Relaxed structures from a DFT study of H at the coincidence interface of Rh(111) with Ti-terminated TiN(111)

They can include metastable forms and reference structures, such as a clean host or a free molecule. Learned potentials proposed many of the starting structures, and made any amorphous part.

A periodic cell (HN39Rh96Ti52), relaxed in r2SCAN with the first 42 atoms held:
188
Lattice="10.7495 0 0 -5.3747 9.3093 0 5.3747 -3.1031 22.6404" pbc="T T T"
N -0.007 6.211 18.443
N 8.236 -2.382 18.465
N 11.131 -1.672 18.489
N 14.062 -0.972 18.465
N 6.213 -0.243 18.474
N 9.096 0.505 18.489
N 11.999 1.18 18.489
N 4.157 1.887 18.52
N 7.029 2.67 18.52
N 9.928 3.368 18.465
N 2.043 4.051 18.474
N 4.915 4.766 18.52
N 7.847 5.515 18.474
Ti 10.742 0.004 19.644
Ti 12.8 -2.107 19.669
Ti 4.987 -1.451 19.657
Ti 7.885 -0.723 19.669
Ti 2.906 0.68 19.663
Ti 5.868 1.402 19.665
Ti 8.7 2.19 19.663
Ti 11.541 2.843 19.669
Ti 3.639 3.527 19.665
Ti 6.594 4.395 19.665
Ti 9.505 5.058 19.657
Ti 1.61 5.716 19.657
Ti 4.495 6.453 19.663
Rh 3.951 -0.752 21.787
Rh 6.628 -0.761 21.791
Rh 9.431 -0.79 21.755
Rh 12.085 -0.733 21.755
Rh 8.003 1.464 21.804
Rh 10.709 1.537 21.755
Rh 2.626 1.647 21.804
Rh 9.418 3.81 21.787
Rh 1.387 3.95 21.791
Rh 8.087 6.134 21.791
Rh -0.007 6.211 21.763
Rh 5.473 6.212 21.804
Rh 2.733 6.264 21.787
Rh 5.28 1.582 21.918
Rh 6.732 3.795 21.918
Rh 4.089 3.946 21.918
Rh -0.029 1.546 1.42
Rh 8.062 1.539 1.407
Rh 2.662 1.563 1.408
Rh 5.388 1.558 1.402
Rh -1.39 3.88 1.443
Rh 1.298 3.863 1.437
Rh 4.016 3.869 1.403
Rh 6.704 3.902 1.403
Rh 2.706 6.179 1.444
Rh 5.383 6.227 1.408
Rh -2.693 6.258 1.436
Rh 1.378 8.517 1.437
Rh 4.048 8.524 1.42
Rh -4.034 8.566 1.42
Rh -1.333 8.578 1.443
Rh -0.005 6.213 1.479
Rh 1.336 0.791 3.608
Rh 4.031 0.797 3.608
Rh 6.715 0.78 3.607
Rh 9.395 0.777 3.608
Rh -0.022 3.104 3.614
Rh 2.68 3.109 3.608
Rh 5.369 3.11 3.602
Rh 8.04 3.107 3.61
Rh -1.36 5.441 3.622
Rh 1.34 5.426 3.623
Rh 4.036 5.426 3.609
Rh 6.713 5.441 3.607
Rh -2.69 7.783 3.615
Rh 0.003 7.772 3.623
Rh 2.696 7.753 3.615
Rh 5.378 7.764 3.608
Rh 2.686 0.014 5.797
Rh 5.385 0.016 5.794
Rh 8.069 0.014 5.797
Rh 10.743 0.008 5.79
Rh 1.335 2.322 5.798
Rh 4.03 2.33 5.799
Rh 6.714 2.343 5.799
Rh 9.393 2.338 5.798
Rh 2.68 4.645 5.794
Rh -0.015 4.656 5.788
Rh 5.362 4.659 5.798
Rh 8.041 4.673 5.794
Rh -1.351 7.002 5.788
Rh 1.35 6.986 5.789
Rh 4.029 6.982 5.797
Rh 6.702 6.998 5.798
Rh -0.006 6.216 7.932
Rh 6.748 -0.761 7.969
Rh 9.379 -0.802 7.992
Rh 12.129 -0.768 7.992
Rh 4.066 -0.742 7.976
Rh 2.712 1.563 8.002
Rh 5.391 1.572 7.994
Rh 8.038 1.586 8.003
Rh 10.723 1.598 7.992
Rh 1.324 3.855 7.969
Rh 4.025 3.862 7.993
Rh 6.692 3.901 7.993
Rh 9.358 3.911 7.977
Rh 2.683 6.168 7.976
Rh 5.358 6.186 8.002
Rh 8.035 6.243 7.969
H 10.746 0.009 8.971
Rh 1.279 5.385 10.136
Rh -1.364 5.526 10.143
Rh 0.077 7.744 10.139
Rh 1.321 0.821 10.338
Rh 4.1 0.778 10.267
Rh 6.779 0.763 10.267
Rh 9.382 0.754 10.336
Rh -0.106 3.127 10.26
Rh 2.632 3.07 10.266
Rh 5.371 3.112 10.298
Rh 8.028 3.182 10.267
Rh 3.986 5.38 10.265
Rh 6.703 5.507 10.268
Rh 2.725 7.673 10.259
Rh 5.409 7.766 10.337
Rh -2.63 7.85 10.262
Ti 4.868 -1.396 12.396
Ti 7.83 -0.67 12.398
Ti 10.74 0.002 12.425
Ti 2.853 0.727 12.4
Ti 5.749 1.46 12.402
Ti 8.684 2.119 12.399
Ti 0.862 2.861 12.398
Ti 3.75 3.601 12.401
Ti 6.604 4.262 12.402
Ti 9.513 4.925 12.396
Ti 1.717 5.79 12.396
Ti 4.564 6.473 12.401
Ti 7.407 7.131 12.399
N 0.443 4.551 13.54
N -1.671 6.648 13.541
N 1.203 7.43 13.54
N 9.483 -1.172 13.575
N 12.389 -0.497 13.575
N 4.525 0.25 13.586
N 7.421 0.981 13.595
N 10.353 1.681 13.575
N 2.499 2.39 13.594
N 5.367 3.107 13.616
N 8.261 3.805 13.588
N 3.314 5.265 13.586
N 6.18 5.95 13.595
Ti -0.009 6.21 14.745
Ti 11.144 -1.674 14.796
Ti 3.291 -0.962 14.778
Ti 6.187 -0.227 14.773
Ti 9.087 0.495 14.796
Ti 11.993 1.191 14.796
Ti 4.134 1.907 14.787
Ti 7.022 2.64 14.789
Ti 9.927 3.344 14.777
Ti 2.07 4.064 14.773
Ti 4.944 4.774 14.788
Ti 7.843 5.484 14.775
Ti 2.881 6.94 14.777
N 12.802 -2.153 16.027
N 4.952 -1.431 16.015
N 7.842 -0.702 16.026
N 10.742 0.004 16.032
N 2.892 0.71 16.036
N 5.784 1.439 16.046
N 8.681 2.162 16.036
N 11.58 2.868 16.026
N 3.714 3.581 16.046
N 6.603 4.302 16.046
N 9.505 5.017 16.015
N 1.644 5.736 16.015
N 4.528 6.449 16.036
Ti 6.601 -1.899 17.274
Ti 9.491 -1.181 17.268
Ti 12.395 -0.487 17.268
Ti 4.547 0.236 17.287
Ti 7.445 0.969 17.285
Ti 10.34 1.682 17.268
Ti 2.477 2.378 17.285
Ti 5.368 3.108 17.315
Ti 8.265 3.834 17.287
Ti 0.415 4.542 17.273
Ti 3.29 5.253 17.288
Ti 6.181 5.975 17.285
Ti 9.086 6.679 17.273

A periodic cell (HN39Rh95Ti52), relaxed in r2SCAN with the first 42 atoms held:
187
Lattice="10.7495 0 0 -5.3747 9.3093 0 5.3747 -3.1031 22.6404" pbc="T T T"
N -0.007 6.211 18.443
N 8.236 -2.382 18.465
N 11.131 -1.672 18.489
N 14.062 -0.972 18.465
N 6.213 -0.243 18.474
N 9.096 0.505 18.489
N 11.999 1.18 18.489
N 4.157 1.887 18.52
N 7.029 2.67 18.52
N 9.928 3.368 18.465
N 2.043 4.051 18.474
N 4.915 4.766 18.52
N 7.847 5.515 18.474
Ti 10.742 0.004 19.644
Ti 12.8 -2.107 19.669
Ti 4.987 -1.451 19.657
Ti 7.885 -0.723 19.669
Ti 2.906 0.68 19.663
Ti 5.868 1.402 19.665
Ti 8.7 2.19 19.663
Ti 11.541 2.843 19.669
Ti 3.639 3.527 19.665
Ti 6.594 4.395 19.665
Ti 9.505 5.058 19.657
Ti 1.61 5.716 19.657
Ti 4.495 6.453 19.663
Rh 3.951 -0.752 21.787
Rh 6.628 -0.761 21.791
Rh 9.431 -0.79 21.755
Rh 12.085 -0.733 21.755
Rh 8.003 1.464 21.804
Rh 10.709 1.537 21.755
Rh 2.626 1.647 21.804
Rh 9.418 3.81 21.787
Rh 1.387 3.95 21.791
Rh 8.087 6.134 21.791
Rh -0.007 6.211 21.763
Rh 5.473 6.212 21.804
Rh 2.733 6.264 21.787
Rh 5.28 1.582 21.918
Rh 6.732 3.795 21.918
Rh 4.089 3.946 21.918
Rh -0.007 1.56 1.43
Rh 2.682 1.577 1.415
Rh 5.408 1.572 1.409
Rh 8.082 1.552 1.413
Rh 1.317 3.878 1.443
Rh 4.034 3.884 1.41
Rh 6.723 3.915 1.41
Rh 2.724 6.197 1.449
Rh 5.402 6.244 1.418
Rh -2.674 6.273 1.446
Rh 1.398 8.531 1.441
Rh 4.069 8.541 1.431
Rh -4.013 8.584 1.432
Rh -1.371 3.893 1.451
Rh 0.014 6.227 1.483
Rh -1.313 8.591 1.45
Rh 1.369 0.822 3.631
Rh 4.063 0.823 3.62
Rh 6.748 0.805 3.617
Rh 9.43 0.803 3.62
Rh 0.01 3.132 3.626
Rh 2.712 3.135 3.618
Rh 5.401 3.135 3.611
Rh 8.073 3.131 3.621
Rh -1.328 5.465 3.632
Rh 1.373 5.452 3.633
Rh 4.069 5.451 3.618
Rh 6.745 5.465 3.619
Rh -2.653 7.806 3.637
Rh 0.036 7.796 3.63
Rh 2.728 7.778 3.624
Rh 5.409 7.79 3.634
Rh 2.727 0.046 5.818
Rh 5.428 0.045 5.81
Rh 8.119 0.046 5.808
Rh 10.793 0.049 5.82
Rh 1.378 2.372 5.828
Rh 4.067 2.362 5.812
Rh 6.757 2.374 5.81
Rh 9.443 2.376 5.815
Rh 0.035 4.695 5.809
Rh 2.72 4.684 5.811
Rh 5.403 4.694 5.814
Rh 8.087 4.707 5.81
Rh -1.302 7.032 5.808
Rh 1.395 7.02 5.8
Rh 4.072 7.019 5.816
Rh 6.749 7.033 5.816
Rh 4.119 -0.706 7.997
Rh 6.81 -0.723 7.975
Rh 9.47 -0.733 8.014
Rh 12.153 -0.709 8.02
Rh 2.745 1.602 8.019
Rh 5.443 1.606 8.003
Rh 8.107 1.624 8.011
Rh 10.778 1.619 8.025
Rh 1.37 3.94 8.038
Rh 4.064 3.9 8.006
Rh 6.746 3.936 7.998
Rh 9.426 3.965 7.995
Rh 2.738 6.209 7.992
Rh 5.415 6.238 8.018
Rh 0.065 6.25 7.969
Rh 8.096 6.286 7.987
Rh 4.057 5.409 10.241
Rh -1.264 5.578 10.168
Rh 2.839 7.713 10.235
Rh 0.169 7.77 10.157
Rh 4.154 0.829 10.286
Rh 6.857 0.825 10.273
Rh 9.48 0.821 10.303
Rh 1.372 0.862 10.309
Rh 5.429 3.146 10.297
Rh -0.011 3.223 10.254
Rh 2.67 3.151 10.253
Rh 8.103 3.25 10.273
Rh 6.78 5.553 10.283
H 1.478 6.615 10.324
Rh 5.476 7.825 10.298
Rh -2.571 7.899 10.275
Ti 1.666 5.732 12.235
Ti 4.847 -1.43 12.4
Ti 7.795 -0.684 12.392
Ti 10.726 -0.012 12.414
Ti 2.843 0.708 12.397
Ti 5.734 1.447 12.404
Ti 8.655 2.099 12.388
Ti 0.849 2.829 12.402
Ti 3.732 3.601 12.388
Ti 6.591 4.256 12.404
Ti 9.475 4.901 12.394
Ti 4.539 6.469 12.382
Ti 7.395 7.125 12.401
N 0.417 4.526 13.507
N 3.271 5.264 13.533
N 9.059 6.63 13.546
N 1.192 7.384 13.495
N 9.46 -1.183 13.559
N 12.375 -0.505 13.573
N 4.512 0.232 13.583
N 7.405 0.964 13.596
N 10.33 1.664 13.573
N 2.491 2.378 13.585
N 5.351 3.097 13.613
N 8.238 3.785 13.597
N 6.159 5.944 13.586
Ti 2.05 4.063 14.746
Ti -0.012 6.187 14.721
Ti 2.851 6.919 14.738
Ti 11.127 -1.683 14.789
Ti 3.28 -0.972 14.781
Ti 6.175 -0.248 14.764
Ti 9.073 0.482 14.788
Ti 11.981 1.178 14.793
Ti 4.122 1.898 14.785
Ti 7.007 2.623 14.787
Ti 9.911 3.329 14.772
Ti 4.926 4.77 14.777
Ti 7.825 5.475 14.778
N 12.792 -2.16 16.025
N 4.946 -1.445 16.009
N 7.834 -0.717 16.017
N 10.732 -0.003 16.029
N 2.884 0.704 16.034
N 5.774 1.426 16.041
N 8.673 2.154 16.034
N 11.573 2.864 16.018
N 3.701 3.578 16.036
N 6.587 4.296 16.041
N 9.498 5.009 16.01
N 1.635 5.727 15.995
N 4.512 6.443 16.023
Ti 6.597 -1.903 17.266
Ti 9.485 -1.188 17.263
Ti 12.39 -0.49 17.266
Ti 4.545 0.232 17.286
Ti 7.441 0.965 17.282
Ti 10.336 1.678 17.267
Ti 2.472 2.377 17.28
Ti 5.363 3.106 17.313
Ti 8.261 3.831 17.285
Ti 0.411 4.538 17.267
Ti 3.285 5.251 17.277
Ti 6.176 5.972 17.284
Ti 9.084 6.675 17.271

A periodic cell (HN39Rh96Ti52), relaxed in r2SCAN with the first 42 atoms held:
188
Lattice="10.7495 0 0 -5.3747 9.3093 0 5.3747 -3.1031 22.6404" pbc="T T T"
N -0.007 6.211 18.443
N 8.236 -2.382 18.465
N 11.131 -1.672 18.489
N 14.062 -0.972 18.465
N 6.213 -0.243 18.474
N 9.096 0.505 18.489
N 11.999 1.18 18.489
N 4.157 1.887 18.52
N 7.029 2.67 18.52
N 9.928 3.368 18.465
N 2.043 4.051 18.474
N 4.915 4.766 18.52
N 7.847 5.515 18.474
Ti 10.742 0.004 19.644
Ti 12.8 -2.107 19.669
Ti 4.987 -1.451 19.657
Ti 7.885 -0.723 19.669
Ti 2.906 0.68 19.663
Ti 5.868 1.402 19.665
Ti 8.7 2.19 19.663
Ti 11.541 2.843 19.669
Ti 3.639 3.527 19.665
Ti 6.594 4.395 19.665
Ti 9.505 5.058 19.657
Ti 1.61 5.716 19.657
Ti 4.495 6.453 19.663
Rh 3.951 -0.752 21.787
Rh 6.628 -0.761 21.791
Rh 9.431 -0.79 21.755
Rh 12.085 -0.733 21.755
Rh 8.003 1.464 21.804
Rh 10.709 1.537 21.755
Rh 2.626 1.647 21.804
Rh 9.418 3.81 21.787
Rh 1.387 3.95 21.791
Rh 8.087 6.134 21.791
Rh -0.007 6.211 21.763
Rh 5.473 6.212 21.804
Rh 2.733 6.264 21.787
Rh 5.28 1.582 21.918
Rh 6.732 3.795 21.918
Rh 4.089 3.946 21.918
Rh -0.029 1.545 1.419
Rh 8.062 1.538 1.406
Rh 2.662 1.562 1.407
Rh 5.388 1.557 1.404
Rh -1.39 3.879 1.444
Rh 1.298 3.862 1.437
Rh 4.015 3.868 1.405
Rh 6.704 3.901 1.404
Rh 2.706 6.179 1.445
Rh 5.383 6.226 1.407
Rh -2.693 6.257 1.436
Rh 1.378 8.516 1.437
Rh 4.048 8.524 1.419
Rh -4.035 8.566 1.42
Rh -1.333 8.577 1.443
Rh -0.005 6.212 1.479
Rh 1.334 0.789 3.607
Rh 4.03 0.796 3.611
Rh 6.716 0.78 3.608
Rh 9.397 0.775 3.606
Rh -0.022 3.102 3.615
Rh 2.68 3.106 3.609
Rh 5.369 3.109 3.603
Rh 8.041 3.105 3.612
Rh -1.361 5.44 3.622
Rh 1.341 5.425 3.623
Rh 4.036 5.426 3.611
Rh 6.711 5.44 3.608
Rh -2.691 7.782 3.615
Rh 0.003 7.772 3.622
Rh 2.697 7.753 3.616
Rh 5.378 7.765 3.607
Rh 2.682 0.01 5.8
Rh 5.386 0.015 5.795
Rh 8.073 0.013 5.796
Rh 10.744 0.007 5.807
Rh 1.334 2.317 5.797
Rh 4.029 2.326 5.801
Rh 6.716 2.341 5.801
Rh 9.396 2.334 5.801
Rh 2.68 4.642 5.795
Rh -0.015 4.651 5.785
Rh 5.36 4.66 5.801
Rh 8.04 4.672 5.794
Rh -1.355 7.001 5.785
Rh 1.352 6.987 5.785
Rh 4.028 6.985 5.801
Rh 6.699 6.999 5.796
Rh -0.006 6.213 7.915
Rh 6.756 -0.762 7.964
Rh 9.409 -0.784 8.005
Rh 12.095 -0.752 8.005
Rh 4.064 -0.746 7.973
Rh 2.7 1.553 8.002
Rh 5.392 1.571 7.992
Rh 8.05 1.578 8.003
Rh 10.725 1.558 8.006
Rh 1.321 3.846 7.964
Rh 4.024 3.858 7.991
Rh 6.69 3.901 7.992
Rh 9.36 3.908 7.973
Rh 2.683 6.169 7.973
Rh 5.356 6.198 8.002
Rh 8.031 6.248 7.963
Rh 1.295 5.372 10.112
Rh -1.383 5.513 10.115
Rh 0.077 7.761 10.113
Rh 9.401 0.746 10.3
Rh 1.305 0.804 10.3
Rh 4.106 0.775 10.268
Rh 6.787 0.766 10.266
Rh -0.111 3.102 10.254
Rh 2.632 3.058 10.266
Rh 5.371 3.11 10.295
Rh 8.025 3.186 10.267
Rh 3.981 5.373 10.266
Rh 6.694 5.51 10.268
Rh 2.746 7.679 10.253
Rh 5.404 7.785 10.3
Rh -2.649 7.863 10.254
H -0.007 6.21 11.255
Ti 4.87 -1.4 12.416
Ti 7.832 -0.669 12.394
Ti 10.741 0.002 12.414
Ti 2.853 0.729 12.388
Ti 5.75 1.46 12.402
Ti 8.684 2.117 12.387
Ti 0.864 2.86 12.394
Ti 3.75 3.601 12.4
Ti 6.605 4.262 12.402
Ti 9.518 4.929 12.416
Ti 1.714 5.791 12.417
Ti 4.567 6.473 12.39
Ti 7.407 7.131 12.395
N 0.446 4.546 13.549
N 1.208 7.435 13.55
N 9.485 -1.171 13.568
N 12.388 -0.496 13.568
N 4.523 0.253 13.587
N 7.423 0.981 13.593
N 10.353 1.68 13.568
N 2.5 2.39 13.592
N 5.367 3.107 13.615
N 8.26 3.802 13.588
N 3.318 5.266 13.587
N 6.181 5.95 13.593
N -1.676 6.65 13.55
Ti 11.144 -1.673 14.791
Ti 3.289 -0.96 14.775
Ti 6.189 -0.226 14.774
Ti 9.09 0.496 14.791
Ti 11.994 1.189 14.791
Ti 4.133 1.908 14.786
Ti 7.023 2.639 14.787
Ti 9.928 3.341 14.776
Ti 2.07 4.062 14.773
Ti 4.945 4.775 14.786
Ti 7.842 5.485 14.775
Ti -0.009 6.21 14.762
Ti 2.885 6.941 14.776
N 12.802 -2.153 16.025
N 4.951 -1.43 16.016
N 7.844 -0.701 16.025
N 10.742 0.004 16.029
N 2.891 0.71 16.035
N 5.784 1.439 16.045
N 8.682 2.162 16.035
N 11.581 2.867 16.025
N 3.715 3.581 16.046
N 6.604 4.301 16.046
N 9.504 5.016 16.016
N 1.646 5.736 16.016
N 4.529 6.45 16.035
Ti 6.603 -1.898 17.275
Ti 9.492 -1.181 17.267
Ti 12.394 -0.486 17.268
Ti 4.547 0.235 17.286
Ti 7.446 0.97 17.286
Ti 10.341 1.681 17.268
Ti 2.477 2.377 17.285
Ti 5.368 3.108 17.316
Ti 8.265 3.834 17.285
Ti 0.415 4.541 17.275
Ti 3.29 5.253 17.287
Ti 6.18 5.976 17.285
Ti 9.085 6.679 17.275

A periodic cell (HN39Rh96Ti52), relaxed in r2SCAN with the first 42 atoms held:
188
Lattice="10.7495 0 0 -5.3747 9.3093 0 5.3747 -3.1031 22.6404" pbc="T T T"
N -0.007 6.211 18.443
N 8.236 -2.382 18.465
N 11.131 -1.672 18.489
N 14.062 -0.972 18.465
N 6.213 -0.243 18.474
N 9.096 0.505 18.489
N 11.999 1.18 18.489
N 4.157 1.887 18.52
N 7.029 2.67 18.52
N 9.928 3.368 18.465
N 2.043 4.051 18.474
N 4.915 4.766 18.52
N 7.847 5.515 18.474
Ti 10.742 0.004 19.644
Ti 12.8 -2.107 19.669
Ti 4.987 -1.451 19.657
Ti 7.885 -0.723 19.669
Ti 2.906 0.68 19.663
Ti 5.868 1.402 19.665
Ti 8.7 2.19 19.663
Ti 11.541 2.843 19.669
Ti 3.639 3.527 19.665
Ti 6.594 4.395 19.665
Ti 9.505 5.058 19.657
Ti 1.61 5.716 19.657
Ti 4.495 6.453 19.663
Rh 3.951 -0.752 21.787
Rh 6.628 -0.761 21.791
Rh 9.431 -0.79 21.755
Rh 12.085 -0.733 21.755
Rh 8.003 1.464 21.804
Rh 10.709 1.537 21.755
Rh 2.626 1.647 21.804
Rh 9.418 3.81 21.787
Rh 1.387 3.95 21.791
Rh 8.087 6.134 21.791
Rh -0.007 6.211 21.763
Rh 5.473 6.212 21.804
Rh 2.733 6.264 21.787
Rh 5.28 1.582 21.918
Rh 6.732 3.795 21.918
Rh 4.089 3.946 21.918
Rh 8.073 1.545 1.408
Rh -0.019 1.553 1.421
Rh 2.673 1.57 1.409
Rh 5.398 1.564 1.405
Rh -1.381 3.886 1.445
Rh 1.308 3.87 1.437
Rh 4.025 3.876 1.404
Rh 6.713 3.908 1.405
Rh 2.716 6.187 1.442
Rh 5.393 6.235 1.407
Rh -2.683 6.265 1.437
Rh 1.388 8.524 1.437
Rh 4.058 8.532 1.421
Rh -4.023 8.574 1.42
Rh -1.322 8.585 1.443
Rh 0.004 6.22 1.479
Rh 1.352 0.801 3.611
Rh 4.046 0.808 3.612
Rh 6.732 0.792 3.609
Rh 9.414 0.787 3.612
Rh -0.005 3.115 3.616
Rh 2.696 3.119 3.608
Rh 5.385 3.122 3.604
Rh 8.058 3.118 3.611
Rh 1.359 5.439 3.618
Rh 4.053 5.44 3.608
Rh -1.344 5.453 3.622
Rh 6.728 5.454 3.61
Rh -2.674 7.795 3.618
Rh 0.02 7.784 3.623
Rh 2.714 7.765 3.615
Rh 5.396 7.777 3.611
Rh 2.705 0.025 5.806
Rh 5.406 0.029 5.797
Rh 8.095 0.027 5.798
Rh 10.768 0.024 5.809
Rh 1.356 2.337 5.8
Rh 4.049 2.343 5.802
Rh 6.737 2.357 5.798
Rh 9.421 2.356 5.799
Rh 0.012 4.676 5.785
Rh 2.703 4.661 5.793
Rh 5.381 4.678 5.798
Rh 8.065 4.692 5.793
Rh -1.33 7.017 5.791
Rh 1.374 7.004 5.788
Rh 4.052 7.002 5.802
Rh 6.726 7.015 5.804
Rh 0.028 6.244 7.933
Rh 9.438 -0.762 8.008
Rh 4.091 -0.726 7.981
Rh 6.784 -0.736 7.97
Rh 12.124 -0.734 8.01
Rh 2.726 1.573 8.006
Rh 5.418 1.587 7.989
Rh 8.083 1.598 7.988
Rh 10.753 1.582 8.007
Rh 1.35 3.873 7.964
Rh 4.053 3.877 7.992
Rh 6.719 3.922 7.978
Rh 9.397 3.937 7.963
Rh 2.715 6.192 7.971
Rh 5.386 6.218 8.007
Rh 8.064 6.266 7.974
Rh 1.323 5.413 10.121
Rh 0.122 7.78 10.148
Rh -0.058 3.148 10.242
Rh 8.105 3.248 10.193
Rh -1.315 5.571 10.153
Rh 2.774 7.7 10.249
Rh 1.339 0.827 10.304
Rh 4.13 0.793 10.277
Rh 6.825 0.786 10.264
Rh 9.448 0.774 10.296
Rh 2.659 3.088 10.263
Rh 5.383 3.136 10.278
Rh 4.017 5.398 10.262
Rh 6.734 5.545 10.276
Rh 5.435 7.806 10.304
Rh -2.613 7.881 10.263
H 6.909 2.551 11.31
Ti 4.855 -1.412 12.395
Ti 7.812 -0.681 12.394
Ti 10.73 -0.004 12.414
Ti 2.841 0.721 12.392
Ti 5.718 1.436 12.442
Ti 8.662 2.1 12.395
Ti 0.854 2.851 12.397
Ti 3.742 3.596 12.404
Ti 6.597 4.261 12.414
Ti 9.499 4.918 12.392
Ti 1.705 5.781 12.394
Ti 4.56 6.472 12.393
Ti 7.402 7.127 12.397
N 0.433 4.544 13.533
N -1.682 6.64 13.545
N 1.194 7.42 13.54
N 9.474 -1.176 13.568
N 12.379 -0.5 13.572
N 4.506 0.233 13.596
N 7.41 0.966 13.604
N 10.339 1.675 13.567
N 2.491 2.386 13.592
N 5.354 3.1 13.621
N 8.251 3.795 13.585
N 3.307 5.262 13.58
N 6.172 5.948 13.594
Ti -0.018 6.201 14.745
Ti 11.137 -1.677 14.793
Ti 3.281 -0.967 14.78
Ti 6.179 -0.24 14.775
Ti 9.081 0.49 14.79
Ti 11.984 1.186 14.791
Ti 4.119 1.901 14.794
Ti 7.014 2.632 14.791
Ti 9.919 3.339 14.772
Ti 2.06 4.061 14.771
Ti 4.936 4.771 14.787
Ti 7.835 5.48 14.775
Ti 2.876 6.934 14.774
N 12.796 -2.158 16.026
N 4.946 -1.437 16.016
N 7.839 -0.706 16.025
N 10.736 0.002 16.029
N 2.885 0.706 16.036
N 5.778 1.435 16.047
N 8.676 2.158 16.034
N 11.574 2.865 16.023
N 3.709 3.578 16.045
N 6.598 4.298 16.046
N 9.5 5.012 16.014
N 1.64 5.733 16.013
N 4.524 6.446 16.034
Ti 6.6 -1.902 17.274
Ti 9.489 -1.184 17.268
Ti 12.392 -0.488 17.267
Ti 4.546 0.234 17.289
Ti 7.443 0.968 17.286
Ti 10.337 1.681 17.267
Ti 2.473 2.377 17.285
Ti 5.366 3.107 17.318
Ti 8.263 3.832 17.286
Ti 0.413 4.54 17.273
Ti 3.288 5.252 17.287
Ti 6.178 5.973 17.285
Ti 9.084 6.677 17.273
